Relaxed structures: ZrZnGa2

In ZrZnGa2, every Zn atom was replaced by Al, Ag or Cd. Each began in the structure of ZrZnGa2, and the atoms and the lattice relaxed within its symmetry.

ZrZnGa2 (P4/mmm), relaxed in BEEF-vdW (VASP):
{"group": "P4/mmm", "cell": {"a": 4.119, "c": 4.035}, "sites": [["Ga", "2e", 0, 0.5, 0.5], ["Zn", "1c", 0.5, 0.5, 0], ["Zr", "1a", 0, 0, 0]]}

ZrZnGa2 (P4/mmm), relaxed in vdW-DF2 (SIESTA):
{"group": "P4/mmm", "cell": {"a": 4.238, "c": 4.124}, "sites": [["Ga", "2e", 0, 0.5, 0.5], ["Zn", "1c", 0.5, 0.5, 0], ["Zr", "1a", 0, 0, 0]]}

ZrAlGa2 (P4/mmm), relaxed in BEEF-vdW (VASP):
{"group": "P4/mmm", "cell": {"a": 4.149, "c": 4.057}, "sites": [["Al", "1c", 0.5, 0.5, 0], ["Ga", "2e", 0, 0.5, 0.5], ["Zr", "1a", 0, 0, 0]]}

ZrAlGa2 (P4/mmm), relaxed in r2SCAN+SOC (our DFT code):
{"group": "P4/mmm", "cell": {"a": 4.109, "c": 4.025}, "sites": [["Al", "1c", 0.5, 0.5, 0], ["Ga", "2e", 0, 0.5, 0.5], ["Zr", "1a", 0, 0, 0]]}

ZrAgGa2 (P4/mmm), relaxed in BEEF-vdW (VASP):
{"group": "P4/mmm", "cell": {"a": 4.276, "c": 3.974}, "sites": [["Ag", "1c", 0.5, 0.5, 0], ["Ga", "2e", 0, 0.5, 0.5], ["Zr", "1a", 0, 0, 0]]}

ZrCdGa2 (P4/mmm), relaxed in BEEF-vdW (VASP):
{"group": "P4/mmm", "cell": {"a": 4.317, "c": 4.064}, "sites": [["Cd", "1c", 0.5, 0.5, 0], ["Ga", "2e", 0, 0.5, 0.5], ["Zr", "1a", 0, 0, 0]]}

ZrCdGa2 (P4/mmm), relaxed in r2SCAN+SOC (our DFT code):
{"group": "P4/mmm", "cell": {"a": 4.252, "c": 4.028}, "sites": [["Cd", "1c", 0.5, 0.5, 0], ["Ga", "2e", 0, 0.5, 0.5], ["Zr", "1a", 0, 0, 0]]}

ZrCdGa2 (P4/mmm), relaxed in vdW-DF2 (SIESTA):
{"group": "P4/mmm", "cell": {"a": 4.456, "c": 4.171}, "sites": [["Cd", "1c", 0.5, 0.5, 0], ["Ga", "2e", 0, 0.5, 0.5], ["Zr", "1a", 0, 0, 0]]}

ZrAlGa2 (P4/mmm), held on the lattice of ZrZnGa2, relaxed in r2SCAN (our DFT code):
{"group": "P4/mmm", "cell": {"a": 4.067, "c": 3.995}, "sites": [["Al", "1c", 0.5, 0.5, 0], ["Ga", "2e", 0, 0.5, 0.5], ["Zr", "1a", 0, 0, 0]]}

ZrAlGa2 (P4/mmm), held on the lattice of ZrZnGa2, relaxed in PBEsol (our DFT code):
{"group": "P4/mmm", "cell": {"a": 4.041, "c": 3.965}, "sites": [["Al", "1c", 0.5, 0.5, 0], ["Ga", "2e", 0, 0.5, 0.5], ["Zr", "1a", 0, 0, 0]]}

ZrAlGa2 (P4/mmm), held on the lattice of ZrZnGa2, relaxed in BEEF-vdW (VASP):
{"group": "P4/mmm", "cell": {"a": 4.119, "c": 4.035}, "sites": [["Al", "1c", 0.5, 0.5, 0], ["Ga", "2e", 0, 0.5, 0.5], ["Zr", "1a", 0, 0, 0]]}

ZrAlGa2 (P4/mmm), held on the lattice of ZrZnGa2, relaxed in r2SCAN+SOC (our DFT code):
{"group": "P4/mmm", "cell": {"a": 4.067, "c": 3.995}, "sites": [["Al", "1c", 0.5, 0.5, 0], ["Ga", "2e", 0, 0.5, 0.5], ["Zr", "1a", 0, 0, 0]]}

ZrAlGa2 (P4/mmm), held on the lattice of ZrZnGa2, relaxed in HSE06 (our DFT code):
{"group": "P4/mmm", "cell": {"a": 4.085, "c": 3.993}, "sites": [["Al", "1c", 0.5, 0.5, 0], ["Ga", "2e", 0, 0.5, 0.5], ["Zr", "1a", 0, 0, 0]]}
